Relaxed structures: P63/mmc PtSn(10-10) on P-3m1 La2O2Se(01-11)

3 cells of PtSn(10-10) on 2 of La2O2Se(01-11), with [1-210] along [2-1-10]; the film is strained by −1.3% and −2.7% in the plane and +2.3% along its normal. The learned potential PET-MAD placed the film on the substrate, for up to three pairs of terminations. DFT then relaxed up to 6 Å on each side of the interface, with the rest of the substrate held and the rest of the film rigid, and the same atoms of each slab alone.

The interface (24 La, 24 O, 24 Pt, 12 Se and 24 Sn atoms), relaxed in r2SCAN+rVV10:
108
Lattice="4.074 0 0 0 15.9508 0 0 0 46.08" pbc="T T F"
O 4.071 3.3 6.916
O 2.034 11.276 6.916
La 2.031 2.239 7.44
Se 2.035 7.755 7.401
La 4.068 10.214 7.44
Se 4.072 15.73 7.401
La 4.072 5.404 7.826
La 2.035 13.379 7.826
O 2.037 4.385 8.594
O 4.074 12.36 8.594
O 2.035 1.717 9.784
O 4.072 9.692 9.784
La 4.07 0.635 10.537
La 2.033 8.611 10.537
Se 4.072 6.25 10.732
Se 2.035 14.226 10.732
La 2.036 3.863 10.899
La 4.073 11.839 10.899
O 0 2.789 11.622
O 2.037 10.765 11.622
O 0 0.161 12.949
O 2.037 8.137 12.949
La 0 7.051 13.724
La 2.037 15.027 13.724
Se 2.037 4.683 13.867
Se 0 12.658 13.867
La 0 2.314 14.01
La 2.037 10.289 14.01
O 2.037 1.228 14.786
O 0 9.204 14.786
O 0 6.576 16.113
O 2.037 14.551 16.113
La 2.037 5.49 16.889
La 0 13.466 16.889
Se 0 3.122 17.032
Se 2.037 11.097 17.032
La 2.037 0.753 17.175
La 0 8.728 17.175
O 2.037 7.643 17.951
O 0 15.618 17.951
O 2.035 5.011 19.26
O 4.071 12.984 19.28
La 4.072 3.907 20.023
La 2.034 11.899 20.046
Se 2.034 1.526 20.172
Se 4.071 9.546 20.244
La 4.07 15.149 20.345
La 2.035 7.133 20.371
O 4.072 6.076 21.1
O 2.032 14.039 21.132
O 4.069 3.33 22.296
O 2.03 11.418 22.453
La 2.031 2.353 23.146
La 4.07 10.321 23.192
Se 2.036 8.024 23.438
Se 4.066 15.884 23.407
La 4.07 5.477 23.473
La 2.027 13.633 23.463
O 2.033 4.522 23.831
O 4.063 12.514 24.223
Sn 4.048 2.2 26.091
Sn 4.04 7.581 26.225
Sn 4.049 12.795 26.308
Pt 2.012 14.194 27.228
Pt 2.012 0.892 27.287
Pt 2.006 3.545 27.324
Pt 2.005 6.172 27.339
Pt 2.01 11.482 27.319
Pt 2.005 8.865 27.373
Sn 4.049 15.53 28.42
Sn 4.042 4.832 28.495
Sn 4.044 10.188 28.508
Sn 2.005 2.201 29.649
Sn 2.004 7.502 29.674
Sn 2.006 12.861 29.66
Pt 4.042 0.865 30.862
Pt 4.042 3.525 30.893
Pt 4.042 6.184 30.876
Pt 4.042 8.85 30.881
Pt 4.043 11.511 30.896
Pt 4.042 14.174 30.859
Sn 2.005 4.857 32.13
Sn 2.005 10.174 32.13
Sn 2.005 15.491 32.13
Sn 4.042 2.199 33.281
Sn 4.042 7.516 33.281
Sn 4.042 12.833 33.281
Pt 2.002 0.87 34.514
Pt 2.003 3.528 34.518
Pt 2.002 6.187 34.514
Pt 2.003 8.845 34.518
Pt 2.002 11.504 34.514
Pt 2.003 14.162 34.518
Sn 4.04 4.86 35.758
Sn 4.04 10.177 35.758
Sn 4.04 15.494 35.758
Sn 2.002 2.198 36.903
Sn 2.002 7.515 36.903
Sn 2.002 12.832 36.903
Pt 4.038 0.894 38.114
Pt 4.038 3.514 38.108
Pt 4.038 6.211 38.114
Pt 4.038 8.831 38.108
Pt 4.038 11.528 38.114
Pt 4.038 14.148 38.108
Sn 2.003 4.859 39.258
Sn 2.003 10.176 39.258
Sn 2.003 15.493 39.258

The strained slab of P63/mmc PtSn(10-10) alone (24 Pt and 24 Sn atoms), relaxed in r2SCAN+rVV10:
48
Lattice="4.074 0 0 0 15.9508 0 0 0 26.88" pbc="T T F"
Sn 4.028 2.15 6.869
Sn 4.028 7.467 6.869
Sn 4.028 12.784 6.869
Pt 1.991 0.814 8.057
Pt 1.991 3.487 8.057
Pt 1.991 6.131 8.057
Pt 1.991 8.804 8.057
Pt 1.991 11.448 8.057
Pt 1.991 14.12 8.057
Sn 4.028 4.809 9.209
Sn 4.028 10.126 9.209
Sn 4.028 15.443 9.209
Sn 1.991 2.151 10.386
Sn 1.991 7.468 10.386
Sn 1.991 12.784 10.386
Pt 4.028 0.82 11.608
Pt 4.028 3.481 11.608
Pt 4.028 6.137 11.608
Pt 4.028 8.798 11.608
Pt 4.028 11.454 11.608
Pt 4.028 14.115 11.608
Sn 1.991 4.809 12.862
Sn 1.991 10.126 12.862
Sn 1.991 15.443 12.862
Sn 4.028 2.15 14.013
Sn 4.028 7.467 14.013
Sn 4.028 12.784 14.013
Pt 1.988 0.822 15.246
Pt 1.988 6.139 15.246
Pt 1.988 11.455 15.246
Pt 1.99 3.479 15.25
Pt 1.99 8.796 15.25
Pt 1.99 14.113 15.25
Sn 4.027 4.812 16.49
Sn 4.027 10.129 16.49
Sn 4.027 15.446 16.49
Sn 1.989 2.15 17.635
Sn 1.989 7.467 17.635
Sn 1.989 12.784 17.635
Pt 4.024 0.846 18.846
Pt 4.025 3.465 18.84
Pt 4.024 6.163 18.846
Pt 4.025 8.782 18.84
Pt 4.024 11.48 18.846
Pt 4.025 14.099 18.84
Sn 1.989 4.811 19.991
Sn 1.989 10.127 19.991
Sn 1.989 15.444 19.991
